Relaxed surfaces of AgO (Pm-3n)

Miller indices refer to the conventional cell with roughly a = 5.8 Å. A slab's termination, or an adsorbate's site, needn't be the most stable one. Unless it was free, the lattice is the bulk crystal's, which may come from another functional.

A (100) slab (32 Ag and 32 O atoms), relaxed in r2SCAN with the first 26 atoms held:
64
Lattice="5.9253 0 0 0 11.8505 0 0 0 26.2505" pbc="T T F"
Ag 2.963 0 11.644
O 1.481 1.481 11.644
O 4.444 1.481 11.644
O 1.481 4.444 11.644
O 4.444 4.444 11.644
Ag 2.963 5.925 11.644
O 1.481 7.407 11.644
O 4.444 7.407 11.644
O 1.481 10.369 11.644
O 4.444 10.369 11.644
Ag 0 0 13.125
Ag 1.481 2.963 13.125
Ag 4.444 2.963 13.125
Ag 0 5.925 13.125
Ag 1.481 8.888 13.125
Ag 4.444 8.888 13.125
Ag 2.963 0 14.607
O 1.481 1.481 14.607
O 4.444 1.481 14.607
O 1.481 4.444 14.607
O 4.444 4.444 14.607
Ag 2.963 5.925 14.607
O 1.481 7.407 14.607
O 4.444 7.407 14.607
O 1.481 10.369 14.607
O 4.444 10.369 14.607
O 1.551 10.871 6.89
O 4.374 10.871 6.89
Ag 0 0.249 7.542
Ag 1.485 9.072 7.827
Ag 4.44 9.072 7.827
Ag 2.963 0.047 7.853
O 1.548 1.322 8.657
O 4.377 1.322 8.657
O 1.569 4.387 8.815
O 4.356 4.387 8.815
Ag 2.963 5.882 8.785
O 1.491 7.271 8.758
O 4.434 7.271 8.758
Ag 2.963 2.863 8.874
Ag 0 10.234 9.986
Ag 0 1.4 10.203
Ag 0 4.389 10.192
Ag 0 7.3 10.202
Ag 2.963 9.019 10.236
Ag 0 1.375 16.048
Ag 2.963 3.094 16.014
Ag 0 7.325 16.047
Ag 0 10.314 16.058
Ag 0 4.309 16.265
Ag 2.963 8.789 17.376
O 1.569 10.312 17.436
O 4.356 10.312 17.436
O 1.491 1.346 17.492
O 4.434 1.346 17.492
Ag 2.963 11.807 17.466
O 1.548 7.247 17.593
O 4.377 7.247 17.593
Ag 1.485 3.147 18.424
Ag 4.44 3.147 18.424
Ag 2.963 5.973 18.398
Ag 0 6.175 18.709
O 1.551 4.946 19.36
O 4.374 4.946 19.36

A (100) slab (16 Ag and 16 O atoms), relaxed in r2SCAN with the first 16 atoms held:
32
Lattice="5.9253 0 0 0 5.9253 0 0 0 24.7692" pbc="T T F"
Ag 0 0 10.163
Ag 2.963 1.481 10.163
Ag 2.963 4.444 10.163
O 1.481 1.481 11.644
O 4.444 1.481 11.644
Ag 0 2.963 11.644
O 1.481 4.444 11.644
O 4.444 4.444 11.644
Ag 1.481 0 13.125
Ag 4.444 0 13.125
Ag 2.963 2.963 13.125
O 1.481 1.481 14.607
O 4.444 1.481 14.607
Ag 0 2.963 14.607
O 1.481 4.444 14.607
O 4.444 4.444 14.607
Ag 1.552 0 7.148
Ag 4.373 0 7.148
Ag 2.963 2.963 7.355
O 1.463 1.553 8.674
O 4.462 1.553 8.674
Ag 0 2.963 8.698
O 1.463 4.372 8.674
O 4.462 4.372 8.674
Ag 2.963 1.475 16.056
Ag 2.963 4.45 16.056
Ag 0 0 17.305
O 1.377 1.476 17.442
O 4.548 1.476 17.442
Ag 0 2.963 17.427
O 1.377 4.449 17.442
O 4.548 4.449 17.442

A (211) slab (40 Ag and 40 O atoms), relaxed in r2SCAN with the first 24 atoms held:
80
Lattice="8.3796 0 0 0 10.2628 0 0 0 26.4949" pbc="T T F"
Ag 7.332 4.276 11.433
Ag 1.047 9.408 11.433
O 2.095 0.855 12.038
O 6.285 0.855 12.038
O 2.095 5.987 12.038
O 6.285 5.987 12.038
Ag 5.237 2.566 12.643
Ag 3.142 7.697 12.643
Ag 0 1.71 13.247
O 0 4.276 13.247
Ag 2.095 4.276 13.247
O 4.19 4.276 13.247
Ag 0 6.842 13.247
O 0 9.408 13.247
O 4.19 9.408 13.247
Ag 6.285 9.408 13.247
Ag 3.142 0.855 13.852
Ag 5.237 5.987 13.852
O 2.095 2.566 14.457
O 6.285 2.566 14.457
O 2.095 7.697 14.457
O 6.285 7.697 14.457
Ag 7.332 4.276 15.062
Ag 1.047 9.408 15.062
O 1.88 2.627 7.58
O 6.499 7.758 7.58
Ag 3.218 4.168 7.938
Ag 5.162 9.3 7.938
O 4.009 0.731 8.344
O 4.371 5.863 8.344
Ag 1.974 0.797 8.417
Ag 0.076 3.373 8.383
Ag 6.406 5.929 8.417
Ag 8.304 8.504 8.383
O 8.316 0.831 8.497
O 0.063 5.962 8.497
Ag 5.202 2.43 8.86
Ag 3.178 7.562 8.86
O 6.583 4.04 9.235
O 1.796 9.171 9.235
O 2.087 4.352 9.846
O 6.293 9.483 9.846
Ag 7.374 0.857 10.308
Ag 1.006 5.989 10.308
Ag 4.28 5.125 10.741
Ag 4.1 10.256 10.741
O 0.019 2.536 10.913
Ag 2.092 2.594 10.919
O 4.152 2.6 10.902
O 4.228 7.731 10.902
Ag 6.287 7.725 10.919
O 8.361 7.668 10.913
O 4.228 0.821 15.593
Ag 6.287 0.827 15.575
O 8.361 0.885 15.582
O 0.019 6.016 15.582
Ag 2.092 5.959 15.575
O 4.152 5.952 15.593
Ag 4.28 3.428 15.754
Ag 4.1 8.559 15.754
Ag 1.006 2.564 16.187
Ag 7.374 7.695 16.187
O 2.087 4.2 16.649
O 6.293 9.332 16.649
O 6.583 4.513 17.26
O 1.796 9.644 17.26
Ag 3.178 0.991 17.635
Ag 5.202 6.122 17.635
O 0.063 2.59 17.997
O 8.316 7.722 17.997
Ag 8.304 0.048 18.112
Ag 6.406 2.624 18.078
Ag 0.076 5.179 18.112
Ag 1.974 7.755 18.078
O 4.371 2.689 18.151
O 4.009 7.821 18.151
Ag 3.218 4.384 18.556
Ag 5.162 9.516 18.556
O 6.499 0.794 18.915
O 1.88 5.926 18.915

A (310) slab (48 Ag and 48 O atoms), relaxed in r2SCAN with the first 34 atoms held:
96
Lattice="5.9253 0 0 0 18.7373 0 0 0 26.5792" pbc="T T F"
Ag 2.963 1.405 11.416
Ag 0 15.458 11.416
O 1.481 0 11.884
O 4.444 0 11.884
Ag 1.481 4.684 11.884
Ag 4.444 4.684 11.884
O 1.481 9.369 11.884
O 4.444 9.369 11.884
Ag 2.963 7.963 12.353
Ag 0 12.648 12.353
Ag 0 1.874 12.821
O 1.481 6.558 12.821
O 4.444 6.558 12.821
Ag 2.963 11.242 12.821
O 1.481 15.927 12.821
O 4.444 15.927 12.821
Ag 0 9.837 13.29
Ag 2.963 14.521 13.29
O 1.481 3.747 13.758
O 4.444 3.747 13.758
O 1.481 13.116 13.758
O 4.444 13.116 13.758
Ag 1.481 17.8 13.758
Ag 4.444 17.8 13.758
Ag 2.963 2.342 14.226
Ag 0 7.026 14.226
O 1.481 0.937 14.695
O 4.444 0.937 14.695
Ag 2.963 5.621 14.695
O 1.481 10.306 14.695
O 4.444 10.306 14.695
Ag 0 14.99 14.695
Ag 0 4.216 15.163
Ag 2.963 8.9 15.163
Ag 0 1.189 7.215
O 1.566 2.736 8.132
O 4.359 2.736 8.132
Ag 2.963 1.215 8.303
O 1.469 18.631 8.33
O 4.456 18.631 8.33
Ag 0 6.472 8.694
Ag 2.963 4.088 8.937
Ag 1.524 16.655 8.861
Ag 4.401 16.655 8.861
O 1.492 8.383 9.14
O 4.433 8.383 9.14
Ag 0 13.053 9.219
Ag 0 2.779 9.565
Ag 2.963 7.055 9.563
Ag 1.587 10.515 9.668
Ag 4.339 10.515 9.668
O 1.656 5.471 9.839
O 4.269 5.471 9.839
O 1.426 14.859 9.861
O 4.499 14.859 9.861
Ag 0 18.64 10.249
Ag 2.963 13.626 10.383
Ag 0 8.508 10.637
O 1.541 12.249 10.874
O 4.384 12.249 10.874
O 1.455 2.8 11.014
O 4.47 2.8 11.014
Ag 2.963 16.972 11.165
O 1.453 7.563 15.599
O 4.472 7.563 15.599
O 1.449 16.859 15.587
O 4.476 16.859 15.587
Ag 1.482 12.167 15.672
Ag 4.444 12.167 15.672
Ag 2.963 15.508 16.034
Ag 0 1.295 16.109
O 1.439 14.111 16.465
O 4.486 14.111 16.465
O 1.559 4.534 16.595
O 4.366 4.534 16.595
Ag 0 8.348 16.877
Ag 2.963 3.12 16.985
Ag 0 17.201 17.045
O 1.604 1.644 17.43
O 4.322 1.644 17.43
Ag 2.963 0.153 17.782
Ag 1.6 6.299 17.752
Ag 4.325 6.299 17.752
O 1.677 11.495 17.787
O 4.249 11.495 17.787
Ag 0 14.318 17.905
Ag 2.963 9.868 17.982
O 1.49 8.484 18.309
O 4.435 8.484 18.309
O 1.629 17.457 18.37
O 4.296 17.457 18.37
Ag 2.963 12.981 18.516
Ag 0 10.407 18.791
Ag 2.963 15.957 18.816
O 1.619 14.428 19.186
O 4.306 14.428 19.186

A (210) slab (32 Ag and 32 O atoms), relaxed in r2SCAN with the first 26 atoms held:
64
Lattice="5.9253 0 0 0 13.2493 0 0 0 24.337" pbc="T T F"
Ag 1.481 0 10.512
Ag 4.444 0 10.512
Ag 2.963 3.312 10.512
Ag 2.963 6.625 10.512
Ag 2.963 9.937 10.512
O 1.481 1.987 11.175
O 4.444 1.987 11.175
Ag 0 5.3 11.175
O 1.481 8.612 11.175
O 4.444 8.612 11.175
Ag 0 10.599 11.837
Ag 0 2.65 12.5
O 1.481 5.962 12.5
O 4.444 5.962 12.5
O 1.481 12.587 12.5
O 4.444 12.587 12.5
Ag 2.963 1.325 13.162
Ag 2.963 4.637 13.162
Ag 1.481 7.95 13.162
Ag 4.444 7.95 13.162
Ag 2.963 11.262 13.162
Ag 0 0 13.825
O 1.481 3.312 13.825
O 4.444 3.312 13.825
O 1.481 9.937 13.825
O 4.444 9.937 13.825
Ag 0 1.34 7.222
O 1.631 10.526 7.319
O 4.294 10.526 7.319
O 1.491 3.357 7.356
O 4.434 3.357 7.356
Ag 1.606 5.635 7.588
Ag 4.32 5.635 7.588
Ag 2.963 8.997 7.813
Ag 2.963 12.058 7.801
Ag 2.963 2.006 7.897
O 1.683 0.394 8.346
O 4.242 0.394 8.346
O 1.562 7.611 8.33
O 4.364 7.611 8.33
Ag 0 10.834 8.549
Ag 0 3.711 8.713
Ag 0 8.106 9.704
O 1.46 4.61 9.887
O 4.465 4.61 9.887
O 1.421 11.245 9.961
O 4.505 11.245 9.961
Ag 0 4.323 14.927
Ag 0 10.43 15.125
O 1.675 7.545 15.321
O 4.25 7.545 15.321
O 1.516 0.475 15.461
O 4.409 0.475 15.461
Ag 2.963 6.017 15.764
Ag 2.963 9.244 15.943
Ag 2.963 12.35 15.903
Ag 1.609 2.479 16.154
Ag 4.316 2.479 16.154
O 1.508 4.709 16.333
O 4.417 4.709 16.333
Ag 0 6.648 16.446
O 1.563 10.909 16.432
O 4.363 10.909 16.432
Ag 0 12.659 16.874
